Relaxed structures from a DFT study of CF3COOH adsorbed on bare RuO2(110)

They can include metastable forms and reference structures, such as a clean host or a free molecule. Learned potentials proposed many of the starting structures, and made any amorphous part.

A slab (C2F3HO74Ru36, net moment 10.2 μB), relaxed in r2SCAN+rVV10 with the first 36 atoms held:
116
Lattice="11.253 0 0 -4.1649 10.4539 0 0 0 30" pbc="T T F"
O 0 0 5
O 8.683 1.742 5
O 6.114 3.484 5
O 3.544 5.227 5
O 0.975 6.969 5
O -1.594 8.711 5
O 2.367 0.725 6.229
Ru 4.341 0.871 6.229
Ru 9.967 0.871 6.229
O 6.316 1.017 6.229
O -0.202 2.467 6.229
Ru 1.772 2.613 6.229
Ru 7.398 2.613 6.229
O 3.747 2.759 6.229
O 8.481 4.21 6.229
Ru -0.797 4.356 6.229
Ru 4.829 4.356 6.229
O 1.177 4.501 6.229
O 5.911 5.952 6.229
Ru 2.26 6.098 6.229
Ru 7.886 6.098 6.229
O -1.392 6.244 6.229
O 3.342 7.694 6.229
Ru -0.31 7.84 6.229
Ru 5.316 7.84 6.229
O 7.29 7.986 6.229
O 0.773 9.436 6.229
Ru -2.879 9.582 6.229
Ru 2.747 9.582 6.229
O 4.721 9.728 6.229
O 0 0 7.457
O 8.683 1.742 7.457
O 6.114 3.484 7.457
O 3.544 5.227 7.457
O 0.975 6.969 7.457
O -1.594 8.711 7.457
O 4.339 0.868 8.101
O 1.77 2.61 8.1
O -0.802 4.356 8.104
O 7.885 6.095 8.105
O 5.318 7.833 8.105
O 2.744 9.58 8.1
Ru 3.055 1.74 9.325
Ru 0.486 3.483 9.321
Ru 9.159 5.231 9.337
Ru 6.611 6.96 9.339
Ru 4.03 8.709 9.319
Ru 1.46 10.45 9.325
O 1.972 0.144 9.382
O 6.707 1.592 9.376
Ru 8.681 1.739 9.416
O -0.597 1.887 9.381
O 4.137 3.336 9.377
Ru 6.112 3.48 9.417
O 8.085 3.628 9.384
O 1.569 5.078 9.373
Ru 3.543 5.224 9.415
O 5.52 5.369 9.386
O -1.003 6.822 9.377
Ru 0.972 6.965 9.413
O 2.947 7.112 9.378
O 7.683 8.562 9.378
Ru -1.598 8.709 9.415
O 0.378 8.854 9.383
O 5.112 10.306 9.373
Ru 7.086 10.451 9.415
O 4.34 0.869 10.565
O 1.771 2.611 10.566
O -0.798 4.364 10.557
O 7.896 6.098 10.607
O 5.315 7.84 10.553
O 2.745 9.58 10.564
O 8.677 1.728 11.342
O 6.106 3.469 11.341
O 3.527 5.215 11.34
O 0.967 6.957 11.339
O -1.603 8.7 11.34
O 7.079 10.446 11.341
Ru 4.335 0.867 12.416
Ru 1.77 2.598 12.418
Ru -0.802 4.323 12.403
Ru 5.3 7.832 12.402
Ru 2.742 9.575 12.416
O 5.893 5.966 12.548
Ru 7.859 6.086 12.499
O 2.374 0.728 12.618
O 6.295 0.99 12.617
O -0.195 2.468 12.598
O 3.73 2.732 12.623
O 8.496 4.204 12.594
O 1.157 4.463 12.623
O 3.342 7.701 12.609
Ru -0.302 7.853 12.638
O 7.248 7.971 12.59
O 0.78 9.456 12.589
O 4.7 9.7 12.621
Ru 9.958 0.858 12.665
Ru 7.394 2.604 12.659
Ru 4.822 4.352 12.654
Ru 2.252 6.084 12.665
O -1.394 6.206 12.693
Ru -2.898 9.568 12.659
O 8.679 1.732 13.78
O 6.114 3.486 13.767
O 3.538 5.221 13.775
O 0.97 6.968 13.774
O -1.608 8.693 13.767
O 7.08 10.448 13.779
H -1.258 6.167 14.414
O 7.642 6.059 14.611
O -1.484 5.953 15.365
C 8.482 5.925 15.492
C 8.029 5.669 16.943
F 6.712 5.753 17.044
F 8.42 4.445 17.311
F 8.59 6.561 17.762

A slab (C2F3HO74Ru36, net moment 10.2 μB), relaxed in r2SCAN+rVV10 with the first 36 atoms held:
116
Lattice="11.253 0 0 -4.1649 10.4539 0 0 0 30" pbc="T T F"
O 0 0 5
O 8.683 1.742 5
O 6.114 3.484 5
O 3.544 5.227 5
O 0.975 6.969 5
O -1.594 8.711 5
O 2.367 0.725 6.229
Ru 4.341 0.871 6.229
Ru 9.967 0.871 6.229
O 6.316 1.017 6.229
O -0.202 2.467 6.229
Ru 1.772 2.613 6.229
Ru 7.398 2.613 6.229
O 3.747 2.759 6.229
O 8.481 4.21 6.229
Ru -0.797 4.356 6.229
Ru 4.829 4.356 6.229
O 1.177 4.501 6.229
O 5.911 5.952 6.229
Ru 2.26 6.098 6.229
Ru 7.886 6.098 6.229
O -1.392 6.244 6.229
O 3.342 7.694 6.229
Ru -0.31 7.84 6.229
Ru 5.316 7.84 6.229
O 7.29 7.986 6.229
O 0.773 9.436 6.229
Ru -2.879 9.582 6.229
Ru 2.747 9.582 6.229
O 4.721 9.728 6.229
O 0 0 7.457
O 8.683 1.742 7.457
O 6.114 3.484 7.457
O 3.544 5.227 7.457
O 0.975 6.969 7.457
O -1.594 8.711 7.457
O 4.347 0.87 8.104
O 1.775 2.616 8.1
O -0.795 4.358 8.101
O 7.889 6.101 8.099
O 5.314 7.847 8.105
O 2.748 9.585 8.105
Ru 3.059 1.743 9.321
Ru 0.49 3.486 9.325
Ru -2.08 5.23 9.325
Ru 6.602 6.971 9.319
Ru 4.021 8.72 9.34
Ru 1.473 10.449 9.337
Ru 0.002 0.002 9.415
O 1.976 0.148 9.373
O 6.712 1.598 9.384
Ru 8.686 1.746 9.417
O -0.593 1.891 9.377
O 4.142 3.34 9.38
Ru 6.116 3.487 9.416
O 8.09 3.635 9.376
O 1.573 5.082 9.382
Ru 3.547 5.229 9.415
O 5.521 5.375 9.373
O -0.998 6.826 9.383
Ru 0.977 6.971 9.415
O 2.95 7.118 9.379
O 7.686 8.568 9.378
Ru -1.593 8.715 9.414
O 0.383 8.858 9.377
O 5.113 10.311 9.386
O 4.342 0.862 10.557
O 1.773 2.615 10.566
O -0.795 4.357 10.564
O 7.888 6.1 10.564
O 5.318 7.84 10.553
O 2.736 9.582 10.608
O 0.018 0.011 11.34
O 8.692 1.758 11.341
O 6.12 3.498 11.342
O 3.554 5.234 11.341
O 0.982 6.981 11.34
O -1.588 8.723 11.339
Ru 4.347 0.903 12.403
Ru 1.774 2.629 12.418
Ru -0.79 4.359 12.416
Ru 7.891 6.105 12.416
Ru 5.333 7.848 12.402
Ru 2.774 9.594 12.5
O 4.74 9.714 12.548
O 2.387 0.763 12.624
O 6.301 1.022 12.595
O -0.185 2.494 12.623
O 3.74 2.759 12.598
O 8.502 4.236 12.617
O 1.17 4.498 12.618
O 5.933 5.981 12.621
O -1.4 6.224 12.589
O 3.384 7.709 12.59
Ru -0.319 7.827 12.638
O 7.291 7.979 12.609
Ru 9.975 0.874 12.654
Ru 7.403 2.622 12.659
Ru 4.839 4.368 12.665
Ru 2.278 6.112 12.659
O 0.774 9.474 12.694
Ru -2.872 9.596 12.665
O 0.007 0.006 13.775
O 8.683 1.741 13.767
O 6.119 3.494 13.78
O 3.553 5.232 13.779
O 0.987 6.987 13.767
O -1.591 8.712 13.774
H 0.64 9.507 14.412
O 2.991 9.615 14.612
O 0.864 9.707 15.367
C 2.15 9.732 15.495
C 2.601 9.944 16.954
F 3.922 9.943 17.04
F 6.297 0.66 17.395
F 2.111 8.969 17.724

A slab (C2F3HO74Ru36, net moment 9.1 μB), relaxed in r2SCAN+rVV10 with the first 36 atoms held:
116
Lattice="11.253 0 0 -4.1649 10.4539 0 0 0 30" pbc="T T F"
O 0 0 5
O 8.683 1.742 5
O 6.114 3.484 5
O 3.544 5.227 5
O 0.975 6.969 5
O -1.594 8.711 5
O 2.367 0.725 6.229
Ru 4.341 0.871 6.229
Ru 9.967 0.871 6.229
O 6.316 1.017 6.229
O -0.202 2.467 6.229
Ru 1.772 2.613 6.229
Ru 7.398 2.613 6.229
O 3.747 2.759 6.229
O 8.481 4.21 6.229
Ru -0.797 4.356 6.229
Ru 4.829 4.356 6.229
O 1.177 4.501 6.229
O 5.911 5.952 6.229
Ru 2.26 6.098 6.229
Ru 7.886 6.098 6.229
O -1.392 6.244 6.229
O 3.342 7.694 6.229
Ru -0.31 7.84 6.229
Ru 5.316 7.84 6.229
O 7.29 7.986 6.229
O 0.773 9.436 6.229
Ru -2.879 9.582 6.229
Ru 2.747 9.582 6.229
O 4.721 9.728 6.229
O 0 0 7.457
O 8.683 1.742 7.457
O 6.114 3.484 7.457
O 3.544 5.227 7.457
O 0.975 6.969 7.457
O -1.594 8.711 7.457
O 4.333 0.854 8.103
O 1.766 2.6 8.102
O -0.809 4.351 8.1
O 7.881 6.092 8.103
O 5.314 7.829 8.101
O 2.738 9.571 8.104
Ru 3.064 1.722 9.333
Ru 0.478 3.481 9.318
Ru 9.164 5.221 9.33
Ru 6.597 6.962 9.331
Ru 4.031 8.702 9.324
Ru 1.443 10.451 9.336
O 1.97 0.136 9.399
O 6.699 1.588 9.355
Ru 8.671 1.734 9.411
O -0.605 1.881 9.394
O 4.136 3.325 9.354
Ru 6.107 3.474 9.411
O 8.081 3.625 9.383
O 1.567 5.071 9.362
Ru 3.542 5.212 9.409
O 5.517 5.363 9.382
O -1.005 6.813 9.377
Ru 0.969 6.958 9.41
O 2.946 7.103 9.393
O 7.676 8.556 9.377
Ru -1.603 8.7 9.432
O 0.373 8.85 9.4
O 5.106 10.301 9.365
Ru 7.08 10.444 9.413
O 1.771 2.625 10.539
O 4.366 0.905 10.607
O -0.802 4.357 10.574
O 7.882 6.094 10.577
O 5.318 7.836 10.578
O 2.758 9.585 10.552
O 8.627 1.718 11.333
O 6.088 3.445 11.338
O 3.547 5.169 11.331
O 0.959 6.895 11.34
O 7.028 10.406 11.347
O -1.626 8.668 11.355
O 2.298 0.715 12.43
Ru 1.739 2.584 12.379
Ru -0.824 4.34 12.429
Ru 7.867 6.074 12.428
Ru 5.309 7.812 12.434
O 0.785 9.374 12.447
Ru 2.728 9.545 12.396
Ru 4.289 0.802 12.54
O -0.225 2.469 12.573
O 3.691 2.694 12.648
O 8.466 4.206 12.618
O 1.152 4.443 12.631
O 5.912 5.937 12.621
O 3.349 7.676 12.582
Ru -0.277 7.799 12.592
Ru -2.923 9.594 12.604
O 4.678 9.683 12.643
O 6.27 0.945 12.66
Ru 9.915 0.862 12.669
Ru 7.358 2.575 12.674
Ru 4.81 4.304 12.672
Ru 2.274 6.04 12.663
O -1.425 6.226 12.665
O 7.284 7.951 12.678
O 11.191 0.034 13.738
O 1.009 6.891 13.727
O 8.65 1.746 13.8
O 6.087 3.447 13.802
O 3.557 5.191 13.799
O -1.423 8.926 13.907
O 3.977 0.431 14.432
C -0.911 9.812 14.887
F 1.295 8.946 15.383
O -2.032 10.221 15.596
C 0.042 9.034 15.861
H 2.395 0.528 16.127
F -0.399 7.804 16.124
F 0.117 9.708 17.02

A slab (C2F3HO74Ru36, net moment 9.2 μB), relaxed in r2SCAN+rVV10 with the first 36 atoms held:
116
Lattice="11.253 0 0 -4.1649 10.4539 0 0 0 30" pbc="T T F"
O 0 0 5
O 8.683 1.742 5
O 6.114 3.484 5
O 3.544 5.227 5
O 0.975 6.969 5
O -1.594 8.711 5
O 2.367 0.725 6.229
Ru 4.341 0.871 6.229
Ru 9.967 0.871 6.229
O 6.316 1.017 6.229
O -0.202 2.467 6.229
Ru 1.772 2.613 6.229
Ru 7.398 2.613 6.229
O 3.747 2.759 6.229
O 8.481 4.21 6.229
Ru -0.797 4.356 6.229
Ru 4.829 4.356 6.229
O 1.177 4.501 6.229
O 5.911 5.952 6.229
Ru 2.26 6.098 6.229
Ru 7.886 6.098 6.229
O -1.392 6.244 6.229
O 3.342 7.694 6.229
Ru -0.31 7.84 6.229
Ru 5.316 7.84 6.229
O 7.29 7.986 6.229
O 0.773 9.436 6.229
Ru -2.879 9.582 6.229
Ru 2.747 9.582 6.229
O 4.721 9.728 6.229
O 0 0 7.457
O 8.683 1.742 7.457
O 6.114 3.484 7.457
O 3.544 5.227 7.457
O 0.975 6.969 7.457
O -1.594 8.711 7.457
O 4.341 0.869 8.102
O 1.777 2.614 8.101
O -0.796 4.361 8.107
O 7.89 6.099 8.107
O 5.312 7.84 8.101
O 2.744 9.58 8.102
Ru 3.058 1.743 9.326
Ru 0.485 3.49 9.328
Ru -2.081 5.229 9.341
Ru 6.606 6.966 9.329
Ru 4.03 8.709 9.326
Ru 1.461 10.452 9.329
Ru 11.25 0.003 9.412
O 1.971 0.15 9.376
O 6.71 1.592 9.373
Ru 8.685 1.74 9.408
O -0.595 1.891 9.367
O 4.141 3.337 9.377
Ru 6.117 3.481 9.41
O 8.092 3.631 9.374
O 1.572 5.081 9.385
Ru 3.547 5.225 9.413
O 5.522 5.37 9.376
O -1 6.824 9.39
Ru 0.977 6.97 9.427
O 2.953 7.113 9.383
O 7.681 8.568 9.378
Ru -1.597 8.716 9.412
O 0.378 8.859 9.385
O 5.112 10.306 9.369
O 4.342 0.871 10.572
O 1.77 2.618 10.568
O -0.777 4.336 10.582
O 7.862 6.111 10.583
O 5.319 7.838 10.567
O 2.747 9.582 10.572
O 11.236 0.017 11.338
O 8.686 1.721 11.33
O 6.113 3.461 11.329
O 1 6.988 11.345
O -1.616 8.753 11.342
O 3.566 5.209 11.351
Ru 4.336 0.875 12.425
Ru 1.764 2.631 12.421
O -1.38 6.271 12.426
Ru 5.332 7.831 12.419
Ru 2.75 9.578 12.424
O 8.488 4.212 12.467
Ru -0.813 4.382 12.471
Ru 7.912 6.091 12.474
O 2.368 0.763 12.627
O 6.302 0.989 12.633
O -0.196 2.504 12.635
Ru 7.407 2.608 12.643
O 3.735 2.74 12.625
O 1.171 4.512 12.602
O 5.944 5.961 12.628
Ru 2.3 6.076 12.602
O 3.362 7.697 12.599
Ru -0.34 7.874 12.577
O 7.281 7.974 12.624
O 0.776 9.452 12.61
O 4.709 9.701 12.627
Ru 9.967 0.882 12.673
Ru 4.862 4.343 12.677
Ru -2.909 9.604 12.678
O -1.636 8.737 13.743
O 11.231 0.019 13.807
O 8.684 1.756 13.785
O 6.152 3.468 13.787
O 3.591 5.195 13.757
O 0.994 7.007 13.872
O -1.068 4.685 14.529
O 8.255 5.927 14.535
H 0.697 6.571 14.68
C -1.995 5.373 15.04
C -1.779 5.624 16.551
F -0.686 6.415 16.676
F 8.448 6.24 17.117
F -1.54 4.487 17.202

A slab (C2F3HO74Ru36, net moment 9.2 μB), relaxed in r2SCAN+rVV10 with the first 36 atoms held:
116
Lattice="11.253 0 0 -4.1649 10.4539 0 0 0 30" pbc="T T F"
O 0 0 5
O 8.683 1.742 5
O 6.114 3.484 5
O 3.544 5.227 5
O 0.975 6.969 5
O -1.594 8.711 5
O 2.367 0.725 6.229
Ru 4.341 0.871 6.229
Ru 9.967 0.871 6.229
O 6.316 1.017 6.229
O -0.202 2.467 6.229
Ru 1.772 2.613 6.229
Ru 7.398 2.613 6.229
O 3.747 2.759 6.229
O 8.481 4.21 6.229
Ru -0.797 4.356 6.229
Ru 4.829 4.356 6.229
O 1.177 4.501 6.229
O 5.911 5.952 6.229
Ru 2.26 6.098 6.229
Ru 7.886 6.098 6.229
O -1.392 6.244 6.229
O 3.342 7.694 6.229
Ru -0.31 7.84 6.229
Ru 5.316 7.84 6.229
O 7.29 7.986 6.229
O 0.773 9.436 6.229
Ru -2.879 9.582 6.229
Ru 2.747 9.582 6.229
O 4.721 9.728 6.229
O 0 0 7.457
O 8.683 1.742 7.457
O 6.114 3.484 7.457
O 3.544 5.227 7.457
O 0.975 6.969 7.457
O -1.594 8.711 7.457
O 4.346 0.871 8.101
O 1.773 2.618 8.107
O -0.794 4.357 8.107
O 7.882 6.098 8.101
O 5.313 7.837 8.102
O 2.746 9.58 8.102
Ru 5.627 0 9.326
Ru 3.054 1.748 9.329
Ru 0.489 3.486 9.341
Ru -2.078 5.223 9.329
Ru 6.599 6.967 9.326
Ru 4.03 8.709 9.33
O 1.975 0.148 9.367
O 6.71 1.594 9.377
Ru 8.686 1.738 9.41
O -0.591 1.888 9.374
O 4.141 3.339 9.385
Ru 6.117 3.482 9.413
O 8.091 3.628 9.377
O 1.569 5.082 9.39
Ru 3.546 5.228 9.427
O 5.522 5.37 9.383
O -1.003 6.825 9.378
Ru 0.972 6.973 9.412
O 2.947 7.117 9.385
O 7.681 8.563 9.368
Ru -1.599 8.714 9.412
O 0.375 8.861 9.377
O 5.115 10.303 9.373
Ru -4.164 10.451 9.407
O 4.34 0.875 10.568
O 1.793 2.594 10.582
O -0.821 4.369 10.583
O 7.889 6.095 10.567
O 5.316 7.839 10.572
O 2.746 9.582 10.572
O 8.682 1.718 11.329
O 3.569 5.245 11.345
O 0.954 7.009 11.342
O -1.613 8.727 11.338
O 7.09 10.432 11.33
O 6.135 3.466 11.351
Ru 4.333 0.888 12.421
O 1.189 4.528 12.428
Ru 7.9 6.088 12.419
Ru 5.319 7.834 12.424
Ru 2.74 9.585 12.425
O -0.197 2.468 12.465
Ru 1.755 2.639 12.471
Ru -0.772 4.348 12.474
O 2.373 0.761 12.635
Ru 9.976 0.864 12.642
O 6.304 0.996 12.626
O 3.74 2.769 12.603
O 8.512 4.218 12.627
Ru 4.868 4.333 12.602
O 5.931 5.954 12.599
Ru 2.228 6.13 12.577
O -1.403 6.23 12.624
O 3.345 7.708 12.61
O 7.278 7.958 12.628
O 0.772 9.474 12.626
O 4.706 9.699 12.633
Ru 7.43 2.599 12.677
Ru -0.34 7.861 12.678
Ru -2.882 9.593 12.673
O 0.933 6.994 13.743
O 0 0.013 13.785
O 8.721 1.725 13.786
O 6.16 3.453 13.757
O -1.618 8.73 13.806
O 3.563 5.263 13.874
O 1.494 2.934 14.529
O -0.437 4.173 14.534
H 3.264 4.818 14.676
C 0.558 3.608 15.042
C 0.741 3.809 16.565
F 1.842 4.574 16.747
F -0.29 4.425 17.124
F 0.94 2.646 17.183

A slab (C2F3HO74Ru36, net moment 9.2 μB), relaxed in r2SCAN+rVV10 with the first 36 atoms held:
116
Lattice="11.253 0 0 -4.1649 10.4539 0 0 0 30" pbc="T T F"
O 0 0 5
O 8.683 1.742 5
O 6.114 3.484 5
O 3.544 5.227 5
O 0.975 6.969 5
O -1.594 8.711 5
O 2.367 0.725 6.229
Ru 4.341 0.871 6.229
Ru 9.967 0.871 6.229
O 6.316 1.017 6.229
O -0.202 2.467 6.229
Ru 1.772 2.613 6.229
Ru 7.398 2.613 6.229
O 3.747 2.759 6.229
O 8.481 4.21 6.229
Ru -0.797 4.356 6.229
Ru 4.829 4.356 6.229
O 1.177 4.501 6.229
O 5.911 5.952 6.229
Ru 2.26 6.098 6.229
Ru 7.886 6.098 6.229
O -1.392 6.244 6.229
O 3.342 7.694 6.229
Ru -0.31 7.84 6.229
Ru 5.316 7.84 6.229
O 7.29 7.986 6.229
O 0.773 9.436 6.229
Ru -2.879 9.582 6.229
Ru 2.747 9.582 6.229
O 4.721 9.728 6.229
O 0 0 7.457
O 8.683 1.742 7.457
O 6.114 3.484 7.457
O 3.544 5.227 7.457
O 0.975 6.969 7.457
O -1.594 8.711 7.457
O 4.345 0.874 8.102
O 1.776 2.614 8.101
O -0.801 4.354 8.107
O 7.885 6.093 8.107
O 5.311 7.839 8.101
O 2.748 9.585 8.102
Ru 5.628 0.002 9.329
Ru 3.059 1.744 9.326
Ru 0.483 3.488 9.329
Ru 9.169 5.225 9.341
Ru 6.604 6.963 9.328
Ru 4.031 8.711 9.326
O 1.977 0.148 9.369
O 6.711 1.594 9.385
Ru 8.686 1.738 9.412
O -0.592 1.886 9.378
O 4.136 3.34 9.383
Ru 6.112 3.483 9.427
O 8.089 3.629 9.39
O 1.567 5.083 9.376
Ru 3.541 5.228 9.413
O 5.517 5.372 9.385
O -1.003 6.823 9.374
Ru 0.972 6.972 9.41
O 2.948 7.117 9.377
O 7.684 8.562 9.367
Ru -1.596 8.713 9.408
O 0.378 8.861 9.373
O 5.118 10.303 9.376
Ru -4.161 10.451 9.412
O 4.342 0.872 10.572
O 1.77 2.616 10.567
O -0.773 4.342 10.583
O 7.866 6.117 10.581
O 5.318 7.835 10.568
O 2.747 9.582 10.572
O 8.704 1.701 11.342
O 6.089 3.466 11.345
O 0.976 6.993 11.329
O -1.597 8.732 11.33
O -4.147 10.437 11.338
O 3.523 5.245 11.351
Ru 4.339 0.876 12.424
Ru 1.758 2.623 12.419
O 8.469 4.183 12.427
Ru 5.325 7.823 12.421
Ru 2.753 9.579 12.425
Ru -0.823 4.363 12.474
Ru 7.903 6.072 12.471
O -1.399 6.242 12.466
O 2.38 0.752 12.628
O 6.313 1.002 12.61
O -0.192 2.48 12.624
Ru 7.43 2.58 12.577
O 3.727 2.756 12.599
Ru 4.79 4.378 12.602
O 1.146 4.493 12.627
O 5.918 5.941 12.603
O 3.354 7.714 12.626
Ru -0.318 7.846 12.643
O 7.285 7.949 12.635
O 0.787 9.465 12.633
O 4.721 9.691 12.626
Ru 9.998 0.85 12.678
Ru 2.228 6.111 12.677
Ru -2.878 9.572 12.673
O 8.725 1.716 13.743
O 3.498 5.258 13.757
O 0.937 6.986 13.786
O -1.595 8.698 13.785
O -4.142 10.434 13.806
O 6.096 3.448 13.874
O -1.162 4.532 14.535
O 8.16 5.772 14.529
H 6.395 3.889 14.678
C 9.091 5.091 15.041
C 8.891 4.864 16.558
F 7.796 4.083 16.71
F -1.333 4.252 17.122
F 8.667 6.013 17.192

A slab (C2F3HO74Ru36, net moment 5.6 μB), relaxed in rev-vdW-DF2 with the first 36 atoms held:
116
Lattice="11.316 0 0 -4.1882 10.5124 0 0 0 30.168" pbc="T T F"
O 0 0 5.028
O 8.732 1.752 5.028
O 6.148 3.503 5.028
O 3.564 5.256 5.028
O 0.981 7.008 5.028
O -1.603 8.76 5.028
O 2.38 0.729 6.264
Ru 4.365 0.876 6.264
Ru 10.023 0.876 6.264
O 6.351 1.023 6.264
O -0.203 2.481 6.264
Ru 1.782 2.628 6.264
Ru 7.439 2.628 6.264
O 3.768 2.775 6.264
O 8.528 4.234 6.264
Ru -0.802 4.38 6.264
Ru 4.856 4.38 6.264
O 1.184 4.526 6.264
O 5.944 5.985 6.264
Ru 2.273 6.132 6.264
Ru 7.93 6.132 6.264
O -1.4 6.279 6.264
O 3.361 7.737 6.264
Ru -0.312 7.884 6.264
Ru 5.346 7.884 6.264
O 7.331 8.031 6.264
O 0.777 9.489 6.264
Ru -2.895 9.636 6.264
Ru 2.762 9.636 6.264
O 4.747 9.783 6.264
O 0 0 7.499
O 8.732 1.752 7.499
O 6.148 3.503 7.499
O 3.564 5.256 7.499
O 0.981 7.008 7.499
O -1.603 8.76 7.499
O 4.363 0.872 8.157
O 1.78 2.624 8.157
O -0.808 4.379 8.161
O 7.929 6.128 8.162
O 5.348 7.877 8.162
O 2.759 9.632 8.156
O 1.977 0.136 9.432
O 6.749 1.608 9.426
Ru 3.071 1.749 9.372
O -0.607 1.889 9.433
O 4.165 3.361 9.426
Ru 0.488 3.501 9.37
O 8.125 3.641 9.436
O 1.582 5.113 9.423
Ru 9.211 5.259 9.383
O 5.545 5.39 9.437
O -1.004 6.866 9.426
Ru 6.648 6.998 9.384
O 2.958 7.144 9.43
O 7.731 8.617 9.428
Ru 4.052 8.757 9.367
O 0.373 8.894 9.434
O 5.144 10.369 9.423
Ru 1.467 10.507 9.372
Ru 8.729 1.748 9.456
Ru 6.145 3.499 9.457
Ru 3.562 5.252 9.455
Ru 0.977 7.003 9.455
Ru -1.607 8.757 9.456
Ru 7.124 10.509 9.456
O 4.364 0.872 10.598
O 1.78 2.625 10.601
O -0.801 4.388 10.593
O 7.939 6.132 10.64
O 5.344 7.882 10.588
O 2.759 9.633 10.599
O 8.723 1.737 11.39
O 6.139 3.489 11.388
O 3.546 5.24 11.387
O 0.972 6.992 11.388
O -1.615 8.746 11.388
O 7.114 10.498 11.388
Ru 4.358 0.869 12.474
Ru 1.777 2.608 12.478
Ru -0.81 4.344 12.464
Ru 5.328 7.872 12.46
Ru 2.756 9.627 12.478
O 2.389 0.731 12.625
O 6.326 0.988 12.628
O -0.195 2.482 12.603
O 3.745 2.74 12.635
O 8.543 4.231 12.616
O 1.155 4.48 12.637
O 5.926 6 12.571
Ru 7.896 6.117 12.557
O 3.362 7.747 12.621
O 7.286 8.005 12.617
O 0.787 9.51 12.602
O 4.722 9.746 12.635
Ru 10.013 0.861 12.701
Ru 7.434 2.617 12.698
Ru 4.847 4.374 12.691
Ru 2.26 6.115 12.702
O -1.411 6.236 12.714
Ru -0.304 7.897 12.682
Ru -2.914 9.616 12.695
O 8.723 1.738 13.798
O 6.142 3.499 13.784
O 3.548 5.237 13.792
O 0.974 7.002 13.795
O -1.621 8.736 13.793
O 7.122 10.504 13.793
H -1.29 6.204 14.442
O 7.662 6.08 14.669
O -1.507 6 15.411
C 8.515 5.967 15.553
C 8.07 5.741 17.019
F 6.743 5.838 17.13
F 8.456 4.509 17.412
F 8.647 6.65 17.825

A slab (C2F3HO74Ru36, net moment 7.8 μB), relaxed in vdW-DF2 with the first 36 atoms held:
116
Lattice="11.6063 0 0 -4.2956 10.7821 0 0 0 30.942" pbc="T T F"
O 0 0 5.157
O 8.956 1.797 5.157
O 6.306 3.593 5.157
O 3.655 5.391 5.157
O 1.006 7.188 5.157
O -1.644 8.985 5.157
O 2.441 0.748 6.425
Ru 4.477 0.898 6.425
Ru 10.28 0.898 6.425
O 6.514 1.049 6.425
O -0.208 2.545 6.425
Ru 1.828 2.695 6.425
Ru 7.63 2.695 6.425
O 3.865 2.846 6.425
O 8.747 4.342 6.425
Ru -0.822 4.493 6.425
Ru 4.981 4.493 6.425
O 1.214 4.642 6.425
O 6.097 6.139 6.425
Ru 2.331 6.29 6.425
Ru 8.134 6.29 6.425
O -1.436 6.44 6.425
O 3.447 7.936 6.425
Ru -0.32 8.086 6.425
Ru 5.483 8.086 6.425
O 7.519 8.237 6.425
O 0.797 9.732 6.425
Ru -2.969 9.883 6.425
Ru 2.833 9.883 6.425
O 4.869 10.034 6.425
O 0 0 7.691
O 8.956 1.797 7.691
O 6.306 3.593 7.691
O 3.655 5.391 7.691
O 1.006 7.188 7.691
O -1.644 8.985 7.691
O 4.476 0.896 8.367
O 1.827 2.693 8.367
O -0.827 4.493 8.371
O 8.133 6.288 8.374
O 5.486 8.082 8.372
O 2.831 9.881 8.367
Ru 3.151 1.796 9.618
Ru 0.502 3.593 9.615
Ru 9.449 5.396 9.63
Ru 6.819 7.18 9.631
Ru 4.157 8.983 9.613
Ru 1.506 10.78 9.619
O 2.031 0.145 9.675
O 6.921 1.648 9.67
Ru 8.954 1.795 9.7
O -0.619 1.942 9.674
O 4.271 3.446 9.671
Ru 6.304 3.591 9.701
O 8.337 3.739 9.678
O 1.621 5.243 9.667
Ru 3.654 5.389 9.7
O 5.69 5.534 9.679
O -1.031 7.041 9.671
Ru 1.004 7.185 9.698
O 3.038 7.332 9.671
O 7.928 8.837 9.673
Ru -1.647 8.983 9.699
O 0.387 9.128 9.675
O 5.275 10.634 9.667
Ru 7.309 10.781 9.699
O 4.477 0.897 10.883
O 1.827 2.694 10.886
O -0.821 4.5 10.877
O 8.143 6.291 10.925
O 5.482 8.087 10.875
O 2.831 9.882 10.885
O 8.951 1.786 11.679
O 6.3 3.584 11.678
O 3.642 5.381 11.677
O 1.001 7.178 11.677
O -1.652 8.975 11.677
O 7.302 10.775 11.677
Ru 4.473 0.895 12.802
Ru 1.826 2.681 12.806
Ru -0.828 4.464 12.789
Ru 5.469 8.079 12.788
Ru 2.829 9.878 12.805
O 6.082 6.16 12.918
Ru 8.108 6.279 12.881
O 2.454 0.758 12.969
Ru 10.273 0.889 13.04
O 6.492 1.018 12.972
O -0.198 2.555 12.954
Ru 7.628 2.688 13.033
O 3.845 2.815 12.975
O 8.768 4.342 12.958
Ru 4.975 4.491 13.024
O 1.188 4.601 12.98
Ru 2.322 6.278 13.042
O -1.44 6.397 13.049
O 3.454 7.952 12.969
Ru -0.31 8.098 13.016
O 7.476 8.218 12.956
O 0.81 9.757 12.952
Ru -2.986 9.871 13.028
O 4.845 10 12.978
O 6.307 3.595 14.141
O -1.656 8.966 14.145
O 8.952 1.787 14.162
O 3.643 5.383 14.152
O 1 7.184 14.163
O 7.305 10.781 14.154
H -1.303 6.417 14.977
O 7.894 6.25 15.08
O -1.577 6.218 15.912
C 8.714 6.159 15.995
C 8.228 5.923 17.456
F 6.88 5.974 17.528
F 8.647 4.692 17.876
F 8.751 6.867 18.288
